Relaxed surfaces of ScRh2F9 (P321)

Miller indices refer to the conventional cell with roughly a = 5.0 Å, c = 7.2 Å. A slab's termination, or an adsorbate's site, needn't be the most stable one. Unless it was free, the lattice is the bulk crystal's, which may come from another functional.

A (0001) slab (36 F, 8 Rh and 4 Sc atoms), relaxed in r2SCAN with the first 22 atoms held:
48
Lattice="4.8972 0 0 0 8.4822 0 0 0 29.3138" pbc="T T F"
F 1.576 0.102 12.099
F 4.021 1.314 12.099
F 1.749 2.826 12.099
F 4.024 4.343 12.099
F 1.573 5.555 12.099
F 4.197 7.067 12.099
Sc 0 0 13.378
Sc 2.449 4.241 13.378
F 4.197 1.415 14.657
F 1.573 2.927 14.657
F 4.024 4.14 14.657
F 1.749 5.656 14.657
F 4.021 7.169 14.657
F 1.576 8.381 14.657
Rh 0 2.827 15.854
Rh 2.449 7.069 15.854
F 3.247 0 16.981
F 0.825 1.429 16.981
F 3.274 2.812 16.981
F 0.798 4.241 16.981
F 3.274 5.67 16.981
F 0.825 7.053 16.981
F 4.242 1.426 7.532
F 1.511 3.063 7.494
F 3.967 6.896 7.451
Rh 0.038 2.781 8.614
Rh 2.543 7.03 8.657
F 0.826 4.305 9.731
F 3.246 0.003 9.775
F 0.819 1.441 9.775
F 3.281 2.78 9.777
F 3.307 5.613 9.76
F 0.864 7.069 9.807
Rh 2.446 1.417 10.896
Rh 0.018 5.662 10.898
Rh 2.429 1.405 18.063
Rh 0.071 5.652 18.185
F 4.18 1.407 18.914
F 1.569 2.714 19.284
F 1.665 5.387 19.34
F 1.607 0.153 19.381
F 4.216 4.331 19.443
F 4.325 7.054 19.527
Sc 4.733 0.329 20.482
Sc 2.651 3.805 20.53
F 3.579 2.062 21.154
F 0.827 0.234 22.008
F 1.971 4.508 22.064

A (01-11) slab (54 F, 12 Rh and 6 Sc atoms), relaxed in r2SCAN:
72
Lattice="4.8972 0 0 0 16.7244 0 0 0 25.8655" pbc="T T F"
F 2.89 3.361 7.455
F 1.636 14.023 7.543
F 3.722 6.747 8.098
F 4.092 9.531 8.452
F 1.288 1.356 8.565
F 0.665 4.129 8.631
F 3.422 12.288 8.646
F 3.856 15.284 8.622
F 1.336 6.946 8.908
Rh 0.107 11.173 9.115
Rh 2.252 3.021 9.176
F 1.688 9.971 9.238
Rh 2.465 13.93 9.237
Sc 2.769 8.217 9.321
Sc 4.867 0.084 9.363
F 3.742 1.73 9.521
Rh 4.771 5.748 9.481
F 1.49 15.581 9.767
F 3.194 4.617 9.95
F 0.989 12.785 9.874
F 4.176 7.381 10.433
F 4.504 10.605 10.923
F 1.675 2.496 11.097
F 0.864 5.16 11.088
F 3.343 13.79 11.063
F 1.941 8.237 11.225
F 4.232 16.42 11.182
F 1.778 11.625 12.221
F 4.054 3.299 12.368
F 3.305 5.964 12.376
F 0.911 14.343 12.388
F 1.644 0.345 12.453
F 4.181 8.791 12.711
Rh 2.576 13.348 12.826
Sc 2.444 2.151 12.933
Rh 0.06 4.985 12.871
Sc 0.249 10.513 12.933
Rh 2.576 7.678 13.04
Rh 0.06 16.041 12.994
F 4.181 12.235 13.155
F 1.644 3.957 13.412
F 4.054 1.003 13.497
F 0.911 6.683 13.478
F 3.305 15.062 13.49
F 1.778 9.401 13.644
F 1.941 12.79 14.64
F 4.232 4.607 14.683
F 1.675 1.806 14.769
F 3.343 7.236 14.803
F 0.864 15.867 14.778
F 4.504 10.421 14.943
F 4.176 13.645 15.432
F 3.194 16.409 15.916
F 0.989 8.241 15.992
F 1.49 5.445 16.099
F 3.742 2.572 16.345
Rh 4.771 15.278 16.385
Sc 4.867 4.218 16.502
Sc 2.769 12.81 16.544
Rh 2.465 7.096 16.629
F 1.688 11.056 16.628
Rh 2.252 1.281 16.689
Rh 0.107 9.853 16.751
F 1.336 14.08 16.957
F 0.665 0.173 17.234
F 3.856 5.743 17.244
F 3.422 8.738 17.219
F 1.288 2.946 17.3
F 4.092 11.495 17.414
F 3.722 14.279 17.767
F 1.636 7.003 18.322
F 2.89 0.941 18.41

A (10-10) slab (54 F, 12 Rh and 6 Sc atoms), relaxed in r2SCAN with the first 32 atoms held:
72
Lattice="7.2069 0 0 0 9.7944 0 0 0 27.6233" pbc="T T F"
F 1.279 0.7 11.59
Rh 4.731 2.449 11.591
F 3.603 4.072 11.575
F 1.279 5.597 11.59
Rh 4.731 7.346 11.591
F 3.603 8.969 11.575
F 5.928 0.876 11.691
F 5.928 5.773 11.691
F 5.928 3.322 12.903
F 5.928 8.219 12.903
Sc 0 0 13.005
F 3.603 1.65 13.005
Sc 0 4.897 13.005
F 3.603 6.548 13.005
F 1.279 3.322 13.106
F 1.279 8.219 13.106
F 1.279 0.876 14.318
F 1.279 5.773 14.318
F 5.928 0.7 14.42
Rh 2.476 2.449 14.419
F 3.603 4.072 14.434
F 5.928 5.597 14.42
Rh 2.476 7.346 14.419
F 3.603 8.969 14.434
Rh 4.731 0 15.832
F 3.603 1.623 15.817
F 1.279 3.148 15.831
Rh 4.731 4.897 15.832
F 3.603 6.521 15.817
F 1.279 8.046 15.831
F 5.928 3.324 15.932
F 5.928 8.222 15.932
F 7.1 2.704 6.914
F 6.926 7.652 7.331
Sc 0.09 2.901 8.696
F 1.822 5.96 8.652
F 6.787 4.926 8.799
F 3.511 9.203 8.762
F 3.837 4.309 8.869
Sc 0.057 6.903 8.926
F 1.172 1.041 8.972
F 1.553 3.388 9.985
F 1.272 8.255 9.982
Rh 2.437 0.034 10.135
F 5.92 2.933 10.128
Rh 2.647 4.976 10.129
F 5.915 7.899 10.132
F 3.584 1.635 10.212
F 3.66 6.618 10.175
F 1.216 5.755 16.782
F 6.016 0.776 17.106
Sc 7.197 2.398 17.208
F 5.858 5.791 17.177
Sc 0.008 7.354 17.313
F 3.655 9.106 17.324
F 1.503 1.132 17.441
F 3.649 4.186 17.427
Rh 2.086 5.179 18.407
F 3.19 6.785 18.371
F 1.195 8.556 18.42
F 1.034 3.57 18.455
Rh 2.526 0.162 18.789
F 6.042 2.699 18.813
F 5.87 7.954 18.807
F 0.605 6.168 19.138
F 3.8 1.608 19.281
Rh 4.406 3.532 19.455
Rh 4.429 7.119 19.848
F 5.274 5.311 19.854
F 1.387 0.831 20.125
F 2.814 4.527 20.144
F 3.542 8.872 20.131

A (01-11) slab (54 F, 12 Rh and 6 Sc atoms), relaxed in r2SCAN:
72
Lattice="4.8972 0 0 0 16.7244 0 0 0 25.9472" pbc="T T F"
F 1.429 2.767 7.5
F 3.437 14.617 7.97
F 1.421 8.933 8.184
F 1.786 11.701 8.464
F 1.137 0.27 8.558
F 3.213 6.299 8.677
F 3.724 3.478 8.914
Sc 2.094 2.108 9.082
F 3.942 9.093 9.091
F 4.22 12.108 9.322
Rh 2.627 13.32 9.336
F 0.836 14.151 9.312
F 3.607 0.761 9.354
Rh 4.706 5.118 9.364
Sc 0.472 10.457 9.426
Rh 4.656 15.8 9.35
Rh 2.428 7.924 9.579
F 1.26 3.939 9.897
F 0.798 6.793 9.959
F 3.276 14.839 10.358
F 1.829 9.513 10.555
F 2.035 12.367 10.991
F 0.683 16.246 11.017
F 1.82 1.835 11.137
F 4.113 4.864 11.156
F 3.352 7.31 11.212
F 4.535 10.432 11.342
F 4.252 13.751 12.311
F 4.092 2.583 12.406
F 1.63 5.441 12.429
F 3.334 16.509 12.408
F 0.874 8.083 12.495
Rh 0.125 15.533 12.791
Rh 2.522 1.495 12.945
F 1.77 14.455 12.916
Sc 0.071 4.302 12.974
Rh 2.522 7.109 13.002
F 1.77 10.874 13.031
Sc 2.664 12.664 12.974
Rh 0.125 9.795 13.156
F 0.874 0.521 13.452
F 1.63 3.163 13.518
F 4.092 6.02 13.541
F 3.334 8.82 13.539
F 4.252 11.577 13.636
F 4.535 14.896 14.605
F 3.352 1.294 14.736
F 4.113 3.74 14.792
F 1.82 6.769 14.81
F 0.683 9.082 14.93
F 2.035 12.962 14.956
F 1.829 15.815 15.393
F 3.276 10.489 15.589
F 0.798 1.811 15.988
F 1.26 4.665 16.05
Rh 2.428 0.68 16.368
Sc 0.472 14.871 16.522
Rh 4.706 3.486 16.583
F 3.607 7.843 16.593
Rh 4.656 9.529 16.597
F 0.836 11.177 16.635
Rh 2.627 12.008 16.611
F 4.22 13.221 16.625
Sc 2.094 6.496 16.865
F 3.942 16.235 16.856
F 3.724 5.126 17.033
F 3.213 2.305 17.271
F 1.137 8.334 17.389
F 1.786 13.627 17.483
F 1.421 16.396 17.763
F 3.437 10.711 17.977
F 1.429 5.837 18.447

A (01-11) slab (90 F, 20 Rh and 10 Sc atoms), relaxed in r2SCAN:
120
Lattice="4.8972 0 0 0 16.7244 0 0 0 33.2575" pbc="T T F"
F 1.373 2.784 7.542
F 3.415 14.706 7.972
F 1.347 8.906 8.108
F 1.723 11.719 8.426
F 1.081 0.293 8.594
F 3.165 6.281 8.639
F 3.676 3.464 8.93
F 3.862 9.094 8.964
Sc 2.047 2.115 9.121
F 0.796 14.173 9.233
Sc 0.389 10.448 9.341
F 4.17 12.128 9.304
Rh 2.579 13.343 9.301
F 3.551 0.759 9.444
Rh 4.656 5.112 9.356
Rh 4.614 15.808 9.385
Rh 2.368 7.922 9.51
F 1.203 3.94 9.934
F 0.747 6.793 9.928
F 3.246 14.814 10.375
F 1.76 9.523 10.456
F 1.962 12.438 10.948
F 4.041 4.881 11.142
F 0.686 16.176 11.066
F 1.755 1.835 11.171
F 3.309 7.34 11.152
F 4.406 10.343 11.235
F 4.049 2.573 12.412
F 1.584 5.479 12.413
F 0.849 8.117 12.434
F 4.189 13.764 12.391
F 3.302 16.51 12.41
F 1.721 10.848 12.767
Rh 2.496 7.153 12.947
Rh 0.078 15.546 12.855
Rh 2.48 1.49 12.969
Sc 0.031 4.305 12.952
Sc 2.59 12.633 12.953
Rh 0.082 9.827 13.067
F 1.706 14.441 13.128
F 0.862 0.503 13.536
F 1.614 3.18 13.508
F 4.054 6.059 13.498
F 3.327 8.84 13.548
F 4.154 11.533 13.637
F 4.423 15.046 14.689
F 3.298 1.231 14.757
F 4.234 3.858 14.789
F 1.787 6.875 14.772
F 0.841 9.491 14.855
F 1.911 12.481 14.877
F 0.896 1.891 16.039
F 3.334 10.312 16.05
F 1.72 15.929 15.966
F 1.601 4.689 16.091
F 4.051 7.629 16.136
F 4.153 13.053 16.271
Rh 2.542 0.907 16.551
Rh 0.045 3.587 16.619
Sc 2.472 6.453 16.629
Rh 0.045 9.319 16.638
Sc 0.155 14.815 16.629
Rh 2.542 11.999 16.706
F 4.153 16.577 16.986
F 4.051 5.277 17.122
F 3.334 2.594 17.208
F 1.601 8.217 17.167
F 0.896 11.015 17.218
F 1.72 13.702 17.291
F 1.911 0.425 18.381
F 0.841 3.415 18.402
F 1.787 6.031 18.486
F 4.234 9.048 18.469
F 3.298 11.675 18.5
F 4.423 14.584 18.568
F 4.154 1.373 19.621
F 3.327 4.066 19.71
F 1.614 9.726 19.75
F 0.862 12.403 19.721
F 4.054 6.847 19.759
F 1.706 15.19 20.13
Rh 0.082 3.079 20.191
Sc 2.59 0.273 20.305
Rh 2.496 5.753 20.311
Sc 0.031 8.601 20.305
Rh 2.48 11.416 20.289
Rh 0.078 14.085 20.402
F 1.721 2.058 20.491
F 0.849 4.789 20.824
F 1.584 7.427 20.845
F 4.049 10.333 20.845
F 3.302 13.12 20.847
F 4.189 15.866 20.866
F 4.406 2.563 22.023
F 3.309 5.566 22.106
F 4.041 8.025 22.116
F 1.755 11.071 22.086
F 0.686 13.455 22.192
F 1.962 0.468 22.31
F 1.76 3.383 22.802
F 3.246 14.816 22.882
F 0.747 6.113 23.33
F 1.203 8.966 23.324
Rh 2.368 4.984 23.748
F 3.551 12.147 23.814
Sc 0.389 2.458 23.916
Rh 4.656 7.794 23.901
Rh 4.614 13.823 23.872
F 4.17 0.778 23.953
F 0.796 15.457 24.025
Rh 2.579 16.287 23.956
Sc 2.047 10.791 24.137
F 3.862 3.812 24.293
F 3.676 9.442 24.327
F 3.165 6.625 24.618
F 1.081 12.613 24.663
F 1.723 1.187 24.832
F 1.347 4 25.15
F 3.415 14.924 25.285
F 1.373 10.122 25.715

A (10-13) slab (108 F, 24 Rh and 12 Sc atoms), relaxed in r2SCAN with the first 54 atoms held:
144
Lattice="9.7944 0 0 2.4486 14.6227 0 0 0 27.5271" pbc="T T F"
F 1.749 8.932 11.631
F 6.646 8.932 11.631
F 0.825 4.084 11.705
F 5.722 4.084 11.705
F 4.021 13.972 11.716
F 8.919 13.972 11.716
Sc 2.449 10.794 12.046
Sc 7.346 10.794 12.046
F 3.274 2.881 12.387
F 8.171 2.881 12.387
F 4.021 7.617 12.376
F 8.919 7.617 12.376
F 6.646 12.656 12.461
F 11.543 12.656 12.461
Rh 2.449 14.475 12.807
Rh 7.346 14.475 12.807
F 1.576 6.562 12.973
F 6.473 6.562 12.973
F 0.798 1.638 13.091
F 5.695 1.638 13.091
F 4.024 11.336 13.209
F 8.921 11.336 13.209
Rh 4.897 3.423 13.375
Rh 9.794 3.423 13.375
F 4.197 5.242 13.721
F 9.095 5.242 13.721
F 3.274 0.394 13.795
F 8.171 0.394 13.795
F 6.47 10.281 13.806
F 11.367 10.281 13.806
Sc 4.897 7.104 14.136
Sc 9.794 7.104 14.136
F 1.573 3.926 14.466
F 6.47 3.926 14.466
F 3.274 13.814 14.477
F 8.171 13.814 14.477
F 4.197 8.966 14.552
F 9.095 8.966 14.552
Rh 4.897 10.784 14.897
Rh 9.794 10.784 14.897
F 4.024 2.872 15.063
F 8.921 2.872 15.063
F 5.695 12.57 15.181
F 10.593 12.57 15.181
F 1.576 7.646 15.299
F 6.473 7.646 15.299
Rh 4.897 14.356 15.466
Rh 9.794 14.356 15.466
F 1.749 1.552 15.811
F 6.646 1.552 15.811
F 4.021 6.591 15.897
F 8.919 6.591 15.897
F 3.274 11.326 15.886
F 8.171 11.326 15.886
F 9.951 2.537 6.669
F 5.064 2.581 6.68
F 1.591 6.819 7.61
F 9.024 5.572 8.149
F 8.567 10.205 8.058
F 3.561 10.263 8.081
F 4.17 5.365 8.173
Sc 10.074 2.149 8.431
Sc 5.172 2.152 8.435
F 5.929 0.274 8.541
F 1.03 0.262 8.555
F 3.497 0.914 8.579
F 8.398 0.916 8.586
Rh 9.864 7.162 8.641
Rh 4.761 7.049 8.681
F 1.562 3.761 8.961
F 6.456 3.777 8.96
F 5.66 8.841 8.967
F 10.719 8.923 9.072
Rh 5.029 10.684 9.187
Rh 9.987 10.724 9.19
F 4.642 12.633 9.314
F 9.509 12.653 9.276
F 8.179 7.723 9.608
F 3.291 7.828 9.678
F 4.068 3.103 9.785
F 8.96 3.133 9.753
Sc 4.877 14.525 9.923
Sc 9.77 14.531 9.92
F 6.666 11.244 10.243
F 5.776 6.449 10.254
F 10.622 6.514 10.297
F 11.589 11.333 10.259
F 1.622 1.744 10.447
F 6.515 1.75 10.435
Rh 2.427 3.532 10.719
Rh 7.327 3.538 10.716
F 4.187 10.363 10.89
F 9.105 10.406 10.877
F 3.232 5.334 10.963
F 8.144 5.324 10.979
F 4.061 0.332 11.063
F 8.952 0.331 11.065
Rh 2.443 7.109 11.293
Rh 7.347 7.103 11.273
Sc 2.497 3.391 16.179
Sc 7.35 3.368 16.184
F 4.109 0.087 16.387
F 8.83 0.304 16.48
F 1.688 5.248 16.509
F 6.654 5.234 16.467
F 5.747 10.101 16.53
F 10.675 10.11 16.544
F 4.172 4.406 16.815
Rh 2.403 6.982 17.031
Rh 7.318 6.982 16.999
F 4.029 13.788 17.075
F 8.89 13.951 17.201
F 8.847 4.019 17.313
F 3.12 8.827 17.447
F 8.109 8.764 17.361
Rh 7.381 10.592 17.605
Rh 2.438 10.745 17.641
F 4.069 1.773 17.985
F 6.745 12.407 17.966
F 11.648 12.572 17.964
F 2.006 3.265 18.089
F 5.694 7.019 18.063
F 10.623 6.931 18.179
F 6.278 3.505 18.285
Sc 7.143 14.372 18.287
F 8.914 11.044 18.515
Rh 4.839 5.036 18.55
F 8.155 6.249 18.635
F 3.921 11.494 18.644
F 3.265 6.218 18.691
Rh 9.748 4.986 18.833
Sc 3.417 13.638 19.032
F 6.507 9.985 19.099
F 0.673 1.204 19.201
F 11.404 10.221 19.192
F 5.396 14.141 19.274
Rh 4.656 2.919 19.46
F 5.475 0.807 19.739
Rh 0.991 3.071 19.825
F 3.004 2.659 20.42
F 1.151 4.979 20.439
F 5.235 4.565 20.518
F 2.821 13.356 20.719
F 9.789 2.785 21.34

A (10-12) slab (36 F, 8 Rh and 4 Sc atoms), relaxed in r2SCAN:
48
Lattice="4.8972 0 0 0 11.1305 0 0 0 25.2192" pbc="T T F"
F 3.594 1.135 7.044
F 1.018 8.177 7.371
F 3.953 4.634 7.451
F 1.744 10.709 8.331
F 1.809 3.325 8.369
Rh 2.42 8.839 8.43
Sc 2.543 1.467 8.508
Rh 2.494 5.207 8.489
F 3.239 7.039 8.479
F 0.826 5.922 9.395
F 4.143 2.113 9.523
F 3.997 9.611 9.474
F 3.263 4.857 10.237
F 1.599 8.658 10.155
F 1.642 1.239 10.387
Rh 4.887 5.591 11.128
F 4.204 7.449 11.139
F 0.816 3.785 11.16
Rh 0.06 1.957 11.313
Sc 4.873 9.364 11.251
F 4.222 0.131 11.408
F 3.307 2.673 12.131
F 1.539 6.285 12.135
F 1.566 10.039 12.31
F 4.015 5.394 12.909
F 0.859 1.63 13.088
F 3.988 9.148 13.084
F 1.773 4.172 13.811
Rh 2.508 2.346 13.906
Sc 2.424 6.069 13.969
F 3.264 0.518 14.059
F 1.755 7.984 14.081
Rh 2.439 9.843 14.091
F 4.09 3.064 14.832
F 0.814 10.577 14.983
F 4.047 6.776 15.064
F 1.695 2.19 15.697
F 1.549 5.823 15.745
F 3.274 9.511 15.824
Sc 0.095 2.836 16.711
F 0.791 8.395 16.74
Rh 0.045 10.227 16.73
Rh 4.869 6.595 16.789
F 4.258 0.978 16.85
F 4.193 4.725 16.888
F 3.467 7.257 17.848
F 1.505 10.799 17.768
F 1.146 3.168 18.176

A (22-41) slab (81 F, 18 Rh and 9 Sc atoms), relaxed in r2SCAN with the first 43 atoms held:
108
Lattice="8.4822 0 0 4.2411 14.6203 0 0 0 25.7631" pbc="T T F"
F 4.343 5.17 10.993
F 9.796 5.171 10.99
F 8.482 10.114 11.044
F 5.67 10.109 11.071
F 11.294 10.109 11.071
F 7.067 5.141 11.164
Rh 2.827 1.621 11.276
F 4.14 7.692 11.421
F 7.169 7.693 11.419
F 9.897 7.663 11.592
Rh 5.655 3.844 11.653
Sc 8.482 6.285 12.068
F 4.343 12.275 12.2
F 9.796 12.276 12.197
F 1.429 2.594 12.278
F 4.241 2.599 12.251
F 7.053 2.594 12.278
F 7.067 12.246 12.371
Rh 2.827 8.726 12.483
F 2.927 0.177 12.626
F 8.381 0.177 12.628
F 5.656 0.148 12.799
Rh 5.655 10.949 12.86
Sc 8.482 13.39 13.275
F 5.555 4.76 13.404
F 8.584 4.76 13.407
F 4.241 9.704 13.458
F 7.053 9.699 13.485
F 9.912 9.699 13.485
F 2.826 4.731 13.578
Rh 7.069 1.211 13.69
F 2.927 7.282 13.833
F 8.381 7.282 13.836
F 5.656 7.253 14.006
Rh 1.414 3.434 14.067
Sc 4.241 5.875 14.482
F 5.555 11.866 14.611
F 8.584 11.865 14.614
F 2.812 2.184 14.692
F 5.67 2.184 14.692
F 8.482 2.189 14.665
F 11.308 11.836 14.785
Rh 7.069 8.316 14.897
F 8.286 12.694 7.226
F 5.035 11.515 7.789
F 5.916 0.847 7.875
F 8.565 2.888 7.943
F 6.696 14.328 8.193
F 4.9 6.08 8.404
Sc 8.665 14.331 8.404
F 2.21 5.392 8.617
F 7.237 10.436 8.601
F 10.533 10.664 8.625
Rh 6.737 12.304 8.553
Rh 3.988 9.888 8.665
F 8.339 0.141 8.77
F 8.053 5.224 8.899
F 5.536 8.578 8.949
F 2.947 8.254 9.022
Rh 7.275 1.746 9.142
F 8.391 8.167 9.079
Rh 9.427 4.065 9.377
Sc 3.64 6.463 9.636
F 8.514 12.71 9.693
F 2.613 2.94 9.82
F 5.869 3.091 9.789
F 11.273 12.67 9.893
Rh 7.105 9.132 10.035
F 5.501 12.464 10.04
F 4.125 0.686 10.081
F 8.442 2.686 10.352
Rh 9.929 11.348 10.409
F 1.459 0.479 10.516
F 6.672 0.498 10.52
Sc 4.162 13.862 10.81
F 11.442 14.398 14.982
F 8.414 14.321 15.077
Rh 9.923 10.495 15.263
F 5.623 14.323 15.643
F 1.395 4.394 15.8
F 4.403 4.394 15.791
F 8.522 9.243 15.844
F 2.881 9.297 15.789
Sc 4.119 12.984 15.811
F 7.196 4.31 15.924
F 5.75 9.397 15.922
Rh 2.918 0.864 16.202
F 4.194 6.864 16.312
F 7.18 6.926 16.285
Rh 5.766 3.082 16.472
F 9.988 6.989 16.616
Sc 8.551 5.52 16.815
F 7.008 1.836 17.047
F 4.372 1.85 17.07
F 10.958 13.297 17.114
F 1.734 1.845 17.25
F 9.94 10.997 17.163
F 4.649 11.673 17.189
Rh 3.013 8.049 17.332
F 7.417 11.504 17.336
F 7.59 14.159 17.596
Rh 5.974 10.199 17.675
Sc 9.078 12.76 17.708
F 5.744 4.009 18.08
F 7.196 8.941 18.344
F 4.452 9.041 18.25
F 8.731 5.313 18.602
F 9.226 12.616 19.499

A (10-10) slab (27 F, 6 Rh and 3 Sc atoms), relaxed in r2SCAN:
36
Lattice="4.8972 0 0 0 7.2069 0 0 0 26.2409" pbc="T T F"
F 3.233 6.13 7.218
F 1.626 1.32 7.351
F 3.312 3.374 7.352
Rh 4.419 4.715 7.87
F 0.706 6.161 8.214
Sc 2.36 0.193 8.574
F 0.781 3.478 8.761
F 4.127 1.108 9.095
F 2.274 5.89 10.112
F 1.69 1.231 10.235
Rh 0.142 2.407 10.275
F 3.432 3.554 10.256
F 1.007 3.65 11.562
Rh 2.674 4.74 11.631
F 4.393 1.31 11.777
F 4.28 5.885 11.794
F 1.815 5.964 12.913
Sc 0.214 0 13.12
F 3.335 3.603 13.12
F 1.815 1.243 13.328
F 4.28 1.322 14.447
F 4.393 5.897 14.463
Rh 2.674 2.467 14.609
F 1.007 3.557 14.679
F 3.432 3.652 15.985
Rh 0.142 4.8 15.965
F 1.69 5.976 16.006
F 2.274 1.317 16.129
F 4.127 6.099 17.145
F 0.781 3.729 17.48
Sc 2.36 7.014 17.667
F 0.706 1.046 18.026
Rh 4.419 2.492 18.371
F 3.312 3.833 18.889
F 1.626 5.887 18.89
F 3.233 1.076 19.023

A (01-12) slab (36 F, 8 Rh and 4 Sc atoms), relaxed in r2SCAN with the first 16 atoms held:
48
Lattice="4.8972 0 0 0 11.1305 0 0 0 25.0813" pbc="T T F"
F 1.573 5.061 11.043
Sc 2.449 3.232 11.168
F 3.247 8.797 11.168
F 1.573 1.403 11.292
F 4.197 6.214 12.023
Rh 0 0.551 12.139
F 4.024 2.326 12.077
F 0.825 9.887 12.093
Rh 2.449 9.145 12.942
F 1.576 7.37 13.005
F 3.274 10.94 12.988
F 1.749 3.482 13.059
F 4.021 8.293 13.79
F 0.798 0.899 13.914
Sc 0 6.464 13.914
F 4.021 4.635 14.038
F 3.513 0.181 6.977
F 1.032 0.94 7.103
F 1.825 8.181 7.614
Rh 2.646 1.618 7.988
F 0.689 5.565 8.485
F 4.102 9.209 8.533
Sc 4.861 11.064 8.478
F 4.384 1.971 8.796
F 1.902 2.976 9.225
F 1.678 10.26 9.233
Rh 2.48 8.437 9.334
F 3.265 6.642 9.391
Rh 0.023 5.924 10.177
F 0.849 7.72 10.182
F 4.043 4.181 10.314
F 4.162 0.081 10.375
F 1.713 9.615 14.707
F 1.594 5.515 14.768
F 3.297 1.976 14.899
Rh 2.472 3.772 14.904
Rh 0.031 1.26 15.747
F 0.816 3.054 15.691
F 4.127 10.566 15.848
F 4.35 6.72 15.856
F 1.935 7.725 16.286
F 1.654 0.487 16.549
F 3.137 4.131 16.596
Sc 2.412 9.763 16.603
Rh 0.198 8.078 17.093
F 4.274 1.515 17.468
F 3.481 8.756 17.978
F 1.065 9.516 18.104

A (11-24) slab (72 F, 16 Rh and 8 Sc atoms), relaxed in r2SCAN with the first 36 atoms held:
96
Lattice="8.4822 0 0 0 12.1602 0 0 0 26.0645" pbc="T T F"
F 0 3.792 10.923
F 2.812 3.77 10.94
F 5.67 3.77 10.94
Rh 2.827 1.794 10.994
F 2.927 11.978 10.962
F 8.381 11.976 10.963
F 5.656 11.836 11.066
Rh 1.414 5.103 11.359
F 0.102 6.515 11.805
F 5.555 6.518 11.804
F 2.826 6.376 11.908
Sc 0 8.542 11.902
F 1.429 1.798 12.391
F 4.241 1.82 12.375
F 7.053 1.798 12.391
F 4.14 10.004 12.414
F 7.169 10.006 12.413
Rh 7.069 11.982 12.445
F 1.415 9.864 12.517
Rh 5.655 3.131 12.81
F 1.314 4.545 13.255
F 4.343 4.543 13.256
F 7.067 4.404 13.359
Sc 4.241 6.57 13.353
F 0 12.007 13.826
F 2.812 11.986 13.842
F 5.67 11.986 13.842
F 2.927 8.034 13.864
F 8.381 8.031 13.866
Rh 2.827 10.01 13.896
F 5.656 7.892 13.968
Rh 1.414 1.158 14.261
F 0.102 2.571 14.708
F 5.555 2.573 14.706
F 2.826 2.431 14.81
Sc 0 4.598 14.804
F 4.538 1.298 6.435
F 7.149 0.349 7.574
F 1.435 11.956 7.629
F 0.092 7.746 7.75
F 2.946 3.822 7.933
Sc 5.37 1.215 8.037
F 2.733 7.681 8.031
F 5.778 3.307 8.133
F 5.72 7.568 8.057
F 8.393 3.639 8.175
Rh 2.796 5.656 8.157
Rh 1.304 8.935 8.521
F 4.917 11.47 8.727
Sc 0.17 0.201 8.901
F 8.422 10.267 9.016
F 2.652 10.197 9.234
Rh 7.091 3.682 9.518
F 7.038 5.658 9.457
F 1.403 5.761 9.5
F 4.241 5.755 9.477
F 1.408 1.654 9.649
F 7.117 1.719 9.583
F 4.155 1.775 9.563
Rh 5.68 7.042 9.842
F 4.493 8.563 10.234
F 1.33 8.339 10.344
F 7.116 8.26 10.425
Sc 4.227 10.582 10.371
F 4.233 5.951 15.282
F 7.145 6.069 15.28
F 4.314 10.042 15.271
F 7.174 10.029 15.301
F 1.444 5.918 15.424
Rh 7.097 8.041 15.352
F 1.488 9.992 15.392
Rh 5.761 11.384 15.676
F 7.084 0.702 15.969
F 4.381 0.531 16.081
F 1.136 0.479 16.166
Sc 4.126 2.541 16.357
F 3.015 7.993 16.542
F 0.041 8.069 16.719
F 2.847 4.1 16.821
F 8.274 4.405 16.801
Rh 2.894 6.052 16.779
F 5.673 3.853 16.875
F 5.892 7.763 16.904
Rh 1.679 9.248 17.184
Sc 8.081 0.101 17.573
F 6.368 11.043 17.574
Rh 7.261 2.947 17.668
Rh 6.27 6.034 17.812
F 3.115 10.203 17.898
F 3.897 2.077 18.114
F 0.485 10.595 18.073
F 0.368 1.919 18.226
F 4.306 6.096 18.168
F 1.617 6.282 18.159
F 6.544 1.3 18.462
F 6.842 4.45 18.903
